Relaxed surfaces of La2BiSNaSe (P-3m1)

Miller indices refer to the conventional cell with roughly a = 4.4 Å, c = 21.1 Å. A slab's termination, or an adsorbate's site, needn't be the most stable one. Unless it was free, the lattice is the bulk crystal's, which may come from another functional.

A (0001) slab (4 Bi, 8 La, 4 Na, 4 S and 4 Se atoms), relaxed in r2SCAN+rVV10 with the first 14 atoms held:
24
Lattice="4.4349 0 0 0 7.6815 0 0 0 36.595" pbc="T T F"
Se 0 2.561 12.774
Se 2.217 6.401 12.774
Na 2.217 1.28 14.501
Na 0 5.121 14.501
S 0 0 16.165
S 2.217 3.841 16.165
La 0 2.561 17.574
La 2.217 6.401 17.574
Bi 2.217 1.28 19.624
Bi 0 5.121 19.624
La 0 0 21.638
La 2.217 3.841 21.638
Bi 0 2.561 23.652
Bi 2.217 6.401 23.652
Na 2.217 6.447 8.256
Se 0 5.154 9.495
Se 2.217 1.256 9.583
La 2.217 3.806 11.123
La 0 0.025 11.195
La 2.217 1.249 25.654
La 0 5.174 25.759
S 0 0.071 27.067
S 2.217 3.761 27.185
Na 0 2.51 28.352

A (01-14) slab (8 Bi, 16 La, 8 Na, 8 S and 8 Se atoms), relaxed in r2SCAN+rVV10 with the first 24 atoms held:
48
Lattice="4.4349 0 0 0 25.9834 0 0 0 25.6086" pbc="T T F"
La 2.217 7.063 10.917
Bi 0 4.652 11.097
S 0 8.956 11.117
Na 2.217 11.055 11.166
Se 0 13.204 11.177
La 2.217 2.271 11.256
La 2.217 15.263 11.256
Se 0 17.321 11.334
Na 2.217 19.47 11.345
S 0 21.569 11.394
Bi 0 25.873 11.414
La 2.217 23.463 11.594
La 0 9.333 14.015
Bi 2.217 6.923 14.195
S 2.217 11.227 14.214
Na 0 13.326 14.263
Se 2.217 15.475 14.275
La 0 4.542 14.353
La 0 17.534 14.353
Se 2.217 19.592 14.431
Na 0 21.741 14.443
Bi 2.217 2.16 14.511
S 2.217 23.84 14.492
La 0 25.734 14.691
Bi 2.217 2.308 7.876
La 0 4.712 7.946
S 2.217 6.621 8.086
Se 2.217 11.055 8.094
Na 0 8.969 8.187
Bi 2.217 23.554 8.19
La 0 25.877 8.17
La 0 13 8.279
Se 2.217 15.076 8.258
Na 0 17.378 8.384
S 2.217 19.404 8.46
La 0 21.16 8.586
La 2.217 11.636 17.023
S 0 13.392 17.149
Na 2.217 15.419 17.224
La 2.217 19.796 17.329
La 2.217 6.919 17.439
Bi 0 9.242 17.418
Se 0 17.72 17.35
Na 2.217 23.827 17.421
S 0 0.192 17.522
Se 0 21.741 17.515
La 2.217 2.1 17.663
Bi 0 4.504 17.733

A (0001) slab (2 Bi, 4 La, 2 Na, 2 S and 2 Se atoms), relaxed in r2SCAN+rVV10 with the first 6 atoms held:
12
Lattice="4.4349 0 0 -2.2175 3.8408 0 0 0 34.9309" pbc="T T F"
Se 0 2.561 12.774
Na 2.217 1.28 14.501
S 0 0 16.165
La 0 2.561 17.574
Bi 2.217 1.28 19.624
La 0 0 21.638
Na 0 2.561 8.024
Se 2.217 1.28 9.453
La 0 0 11.202
Bi 0 2.561 23.647
La 2.217 1.28 25.934
S 0 0 27.007

A (01-13) slab (16 Bi, 32 La, 16 Na, 16 S and 16 Se atoms), relaxed in r2SCAN+rVV10 with the first 38 atoms held:
96
Lattice="8.8699 0 0 -2.2175 23.9139 0 0 0 29.1022" pbc="T T F"
Se 2.217 14.913 12.164
Se 6.652 14.913 12.164
Na 0 17.043 12.454
Na 4.435 17.043 12.454
S 2.217 19.118 12.774
S 6.652 19.118 12.774
La 0 20.969 13.217
La 4.435 20.969 13.217
Bi 2.217 23.383 13.351
Bi 6.652 23.383 13.351
La 2.217 1.851 13.503
La 6.652 1.851 13.503
Bi 0 4.232 13.654
Bi 4.435 4.232 13.654
La 2.217 6.646 13.788
La 6.652 6.646 13.788
S 0 8.497 14.231
S 4.435 8.497 14.231
Na 2.217 10.572 14.551
Na 6.652 10.572 14.551
Se 0 12.702 14.841
Se 4.435 12.702 14.841
La 2.217 14.733 15.185
La 6.652 14.733 15.185
Se 0 16.764 15.53
Se 4.435 16.764 15.53
Na 2.217 18.894 15.82
Na 6.652 18.894 15.82
S 0 20.969 16.14
S 4.435 20.969 16.14
La 2.217 22.82 16.583
La 6.652 22.82 16.583
Bi 2.217 1.319 16.717
Bi 6.652 1.319 16.717
La 0 3.701 16.868
La 4.435 3.701 16.868
Bi 2.217 6.083 17.019
Bi 6.652 6.083 17.019
Se 0.053 9.252 8.189
Se 4.384 9.252 8.189
Na 2.218 7.503 8.257
La 6.653 11.02 8.612
La 2.218 11.184 8.613
Se -0.041 13.18 8.854
Se 4.477 13.18 8.854
Na 2.218 15.373 9.246
Na 6.654 15.353 9.232
S 0.001 17.358 9.591
S 4.434 17.357 9.59
La 2.218 19.074 9.936
La 6.652 19.071 9.936
Bi -0.001 21.488 9.85
Bi 4.435 21.493 9.853
Bi 2.218 2.307 10.135
Bi 6.652 2.277 10.143
La 2.213 23.783 10.132
La 6.657 23.784 10.132
La -0.033 4.639 10.541
La 4.467 4.64 10.54
S 2.218 6.508 10.864
S 6.653 6.501 10.949
Na -0.038 8.722 11.13
Na 4.474 8.722 11.13
Se 6.653 10.848 11.539
Se 2.218 10.869 11.534
La -0.003 12.918 11.824
La 4.438 12.918 11.824
La 0.007 8.488 17.188
La 4.428 8.488 17.188
S 6.652 10.307 17.516
S 2.217 10.34 17.558
Na 0.013 12.45 17.899
Na 4.423 12.45 17.899
Se 2.217 14.64 18.161
Se 6.652 14.646 18.195
La 0.03 16.686 18.414
La 4.405 16.686 18.414
Se 6.653 18.545 18.904
Se 2.218 18.592 18.872
Na -0.015 20.647 19.063
Na 4.451 20.644 19.062
S 2.215 22.881 19.448
S 6.655 22.875 19.448
La 2.218 0.85 19.832
La 6.651 0.841 19.833
Bi -0.009 3.202 20.215
Bi 4.444 3.202 20.217
La 2.217 5.61 20.238
La 6.652 5.65 20.235
La 6.653 10.249 20.376
La 2.218 10.462 20.417
Bi 0.043 7.921 20.526
Bi 4.392 7.921 20.525
S -0.085 12.029 20.698
S 4.521 12.029 20.698
Na 6.653 13.694 20.895

A (01-12) slab (6 Bi, 12 La, 6 Na, 6 S and 6 Se atoms), relaxed in r2SCAN+rVV10:
36
Lattice="4.4349 0 0 0 22.3186 0 0 0 26.2971" pbc="T T F"
S 0 14.606 8.161
La 2.217 16.139 8.527
Bi 0 18.686 8.745
Na 0 6.275 9.008
Se 2.217 8.023 9.012
La 2.217 20.916 9.326
La 0 9.936 9.673
Bi 0 0.982 9.906
Se 2.217 11.808 10.263
Na 0 13.876 10.813
La 2.217 3.143 10.874
S 0 4.981 11.425
S 2.217 15.896 11.44
La 0 17.666 11.892
Na 2.217 7.121 12.016
Bi 2.217 20.06 12.421
Se 0 9.193 12.502
La 0 0 13.149
La 2.217 11.159 13.149
Se 0 13.125 13.795
Bi 2.217 2.259 13.876
Na 2.217 15.198 14.281
La 0 4.652 14.405
S 2.217 6.422 14.857
S 0 17.338 14.872
La 2.217 19.176 15.423
Na 0 8.443 15.484
Se 2.217 10.511 16.034
Bi 0 21.336 16.391
La 0 12.383 16.624
La 2.217 1.402 16.971
Se 2.217 14.296 17.285
Na 0 16.043 17.289
Bi 0 3.632 17.552
La 2.217 6.18 17.77
S 0 7.713 18.136
